Relaxed structures from a DFT study of these cases:
- Si in place of one Ir atom in the top plane of the Ir(100) surface
- Si in place of one Ir atom 1.8 Å below the Ir(100) surface
- Si in place of one Ir atom 3.8 Å below the Ir(100) surface

They can include metastable forms, forms that only their symmetry keeps from distorting, and reference structures, such as a clean host or a free molecule. Many lattices were held, and may come from another functional. Learned potentials proposed many of the starting structures, and made any amorphous part.

A slab (47 Ir and 1 Si atoms), relaxed in rev-vdW-DF2 with the first 16 atoms held:
48
Lattice="7.7231 0 0 0 7.7231 0 0 0 23.2" pbc="T T F"
Ir 1.931 0 5.5
Ir 5.792 0 5.5
Ir 0 1.931 5.5
Ir 3.862 1.931 5.5
Ir 1.931 3.862 5.5
Ir 5.792 3.862 5.5
Ir 0 5.792 5.5
Ir 3.862 5.792 5.5
Ir 0 0 7.431
Ir 3.862 0 7.431
Ir 1.931 1.931 7.431
Ir 5.792 1.931 7.431
Ir 0 3.862 7.431
Ir 3.862 3.862 7.431
Ir 1.931 5.792 7.431
Ir 5.792 5.792 7.431
Ir 5.792 3.864 9.348
Ir 3.865 5.795 9.349
Ir 7.72 5.795 9.349
Ir 5.792 7.722 9.347
Ir 3.872 1.929 9.359
Ir 7.713 1.929 9.359
Ir 1.931 3.87 9.358
Ir 1.931 7.719 9.362
Ir 3.862 0.002 11.287
Ir 7.721 0.002 11.287
Ir 1.931 1.929 11.31
Ir 5.792 1.939 11.282
Ir 0.022 3.865 11.293
Ir 3.839 3.865 11.293
Ir 1.93 5.8 11.293
Ir 5.792 5.782 11.286
Ir 1.93 0.037 13.235
Ir 5.792 0.012 13.191
Ir 0.023 1.922 13.245
Ir 3.839 1.921 13.245
Ir 5.792 3.853 13.176
Ir 0.011 5.784 13.207
Ir 3.85 5.784 13.207
Ir 1.931 3.825 13.268
Ir 5.792 1.904 15.032
Ir 5.792 5.814 15.039
Ir 3.891 7.69 15.028
Ir 7.693 7.691 15.028
Ir 3.966 3.863 15.096
Ir 7.618 3.864 15.096
Ir 1.931 5.856 15.093
Si 1.93 3.6 16.113

A slab (47 Ir and 1 Si atoms), relaxed in rev-vdW-DF2 with the first 16 atoms held:
48
Lattice="7.7231 0 0 0 7.7231 0 0 0 23.2" pbc="T T F"
Ir 1.931 0 5.5
Ir 5.792 0 5.5
Ir 0 1.931 5.5
Ir 3.862 1.931 5.5
Ir 1.931 3.862 5.5
Ir 5.792 3.862 5.5
Ir 0 5.792 5.5
Ir 3.862 5.792 5.5
Ir 0 0 7.431
Ir 3.862 0 7.431
Ir 1.931 1.931 7.431
Ir 5.792 1.931 7.431
Ir 0 3.862 7.431
Ir 3.862 3.862 7.431
Ir 1.931 5.792 7.431
Ir 5.792 5.792 7.431
Ir 5.792 3.866 9.348
Ir 3.866 5.792 9.348
Ir 7.719 5.792 9.348
Ir 5.792 7.719 9.348
Ir 3.867 1.931 9.357
Ir 7.718 1.931 9.358
Ir 1.931 3.867 9.357
Ir 1.931 7.718 9.357
Ir 1.931 1.931 11.288
Ir 5.792 1.931 11.271
Ir 3.863 3.863 11.291
Ir 7.721 3.864 11.291
Ir 1.931 5.792 11.27
Ir 5.792 5.792 11.303
Ir 3.863 7.721 11.291
Ir 7.722 7.722 11.291
Ir 1.931 0.007 13.236
Ir 5.792 0.013 13.222
Ir 0.007 1.931 13.237
Ir 3.855 1.931 13.236
Ir 5.792 3.85 13.222
Ir 1.93 3.856 13.236
Ir 0.012 5.793 13.222
Ir 3.849 5.792 13.222
Si 1.931 1.932 14.997
Ir 5.792 1.931 15.062
Ir 3.872 3.872 15.069
Ir 7.712 3.872 15.069
Ir 1.93 5.793 15.062
Ir 5.792 5.793 15.062
Ir 3.872 7.713 15.069
Ir 7.713 7.713 15.069

A slab (47 Ir and 1 Si atoms), relaxed in rev-vdW-DF2 with the first 16 atoms held:
48
Lattice="7.7231 0 0 0 7.7231 0 0 0 23.2" pbc="T T F"
Ir 1.931 0 5.5
Ir 5.792 0 5.5
Ir 0 1.931 5.5
Ir 3.862 1.931 5.5
Ir 1.931 3.862 5.5
Ir 5.792 3.862 5.5
Ir 0 5.792 5.5
Ir 3.862 5.792 5.5
Ir 0 0 7.431
Ir 3.862 0 7.431
Ir 1.931 1.931 7.431
Ir 5.792 1.931 7.431
Ir 0 3.862 7.431
Ir 3.862 3.862 7.431
Ir 1.931 5.792 7.431
Ir 5.792 5.792 7.431
Ir 1.93 0 9.349
Ir 5.792 0 9.344
Ir 0.002 1.933 9.35
Ir 3.86 1.932 9.35
Ir 5.792 3.861 9.349
Ir 0.002 5.79 9.35
Ir 3.86 5.791 9.35
Ir 1.931 3.862 9.361
Ir 3.865 0 11.267
Ir 7.719 0 11.267
Ir 1.93 1.947 11.306
Ir 5.792 1.927 11.268
Ir 0.017 3.861 11.307
Ir 3.845 3.862 11.307
Ir 1.93 5.776 11.306
Ir 5.792 5.796 11.267
Ir 1.93 0 13.225
Ir 5.792 0 13.224
Ir 3.883 1.909 13.205
Ir 7.701 1.909 13.205
Si 1.93 3.861 13.241
Ir 5.792 3.862 13.225
Ir 3.883 5.814 13.205
Ir 7.7 5.814 13.205
Ir 1.93 1.983 14.996
Ir 0.052 3.861 14.996
Ir 3.807 3.861 14.996
Ir 1.93 5.739 14.995
Ir 0 0 15.054
Ir 3.861 0 15.053
Ir 5.792 1.931 15.053
Ir 5.792 5.792 15.054

A slab (47 Ir and 1 Si atoms), relaxed in rev-vdW-DF2 with the first 16 atoms held:
48
Lattice="7.7231 0 0 0 7.7231 0 0 0 23.2" pbc="T T F"
Ir 1.931 0 5.5
Ir 5.792 0 5.5
Ir 0 1.931 5.5
Ir 3.862 1.931 5.5
Ir 1.931 3.862 5.5
Ir 5.792 3.862 5.5
Ir 0 5.792 5.5
Ir 3.862 5.792 5.5
Ir 0 0 7.431
Ir 3.862 0 7.431
Ir 1.931 1.931 7.431
Ir 5.792 1.931 7.431
Ir 0 3.862 7.431
Ir 3.862 3.862 7.431
Ir 1.931 5.792 7.431
Ir 5.792 5.792 7.431
Ir 1.935 0 9.344
Ir 5.788 0 9.344
Ir 0 1.935 9.344
Ir 0 5.788 9.344
Ir 3.861 1.94 9.367
Ir 1.94 3.861 9.367
Ir 5.783 3.862 9.366
Ir 3.861 5.783 9.366
Si 3.862 3.863 11.243
Ir 0 0 11.277
Ir 3.861 0 11.285
Ir 1.924 1.924 11.282
Ir 5.799 1.924 11.281
Ir 0 3.862 11.285
Ir 1.924 5.799 11.282
Ir 5.799 5.799 11.282
Ir 1.931 0 13.229
Ir 5.792 0 13.229
Ir 0 1.931 13.228
Ir 3.861 1.956 13.209
Ir 1.955 3.862 13.208
Ir 5.767 3.862 13.208
Ir 0 5.792 13.23
Ir 3.861 5.768 13.209
Ir 0 0.001 15.048
Ir 3.861 0.001 15.038
Ir 0 3.862 15.038
Ir 3.861 3.862 15.05
Ir 1.929 1.93 15.053
Ir 5.793 1.93 15.053
Ir 1.93 5.793 15.053
Ir 5.793 5.794 15.053
